Relaxed crystal structures

La2SeS2 (P-3m1), relaxed in HSE06+D3:
{"group": "P-3m1", "cell": {"a": 4.614, "c": 7.227}, "sites": [["La", "2d", "1/3", "2/3", 0.248], ["Se", "1a", 0, 0, 0], ["S", "2d", "1/3", "2/3", 0.6436]]}

Sc2TeS2 (P-3m1), relaxed in HSE06+D3:
{"group": "P-3m1", "cell": {"a": 4.156, "c": 7.25}, "sites": [["Sc", "2d", "1/3", "2/3", 0.2685], ["Te", "1a", 0, 0, 0], ["S", "2d", "1/3", "2/3", 0.6327]]}

Sc2TeS2 (P-3m1), relaxed in HSE06+D3:
{"group": "P-3m1", "cell": {"a": 3.865, "c": 8.923}, "sites": [["Sc", "2d", "1/3", "2/3", 0.2226], ["Te", "1a", 0, 0, 0], ["S", "2d", "1/3", "2/3", 0.6585]]}

Sc2SeS2 (P-3m1), relaxed in HSE06+D3:
{"group": "P-3m1", "cell": {"a": 4.053, "c": 7.031}, "sites": [["Sc", "2d", "1/3", "2/3", 0.2485], ["Se", "1a", 0, 0, 0], ["S", "2d", "1/3", "2/3", 0.6356]]}

Y2Te2Se (P-3m1), relaxed in HSE06+D3:
{"group": "P-3m1", "cell": {"a": 4.179, "c": 10.05}, "sites": [["Y", "2d", "1/3", "2/3", 0.1771], ["Se", "1a", 0, 0, 0], ["Te", "2d", "1/3", "2/3", 0.6581]]}

Y2Te2Se (Immm), relaxed in HSE06+D3:
{"group": "Immm", "cell": {"a": 4.092, "b": 6.037, "c": 12.355}, "sites": [["Y", "4i", 0, 0, 0.1588], ["Se", "2b", 0, 0.5, 0.5], ["Te", "4j", 0.5, 0, 0.3387]]}

La2TeS2 (P-3m1), relaxed in HSE06+D3:
{"group": "P-3m1", "cell": {"a": 4.66, "c": 7.661}, "sites": [["La", "2d", "1/3", "2/3", 0.2644], ["Te", "1a", 0, 0, 0], ["S", "2d", "1/3", "2/3", 0.6369]]}

Y2TeS2 (P-3m1), relaxed in HSE06+D3:
{"group": "P-3m1", "cell": {"a": 4.407, "c": 7.501}, "sites": [["Y", "2d", "1/3", "2/3", 0.2664], ["Te", "1a", 0, 0, 0], ["S", "2d", "1/3", "2/3", 0.6343]]}
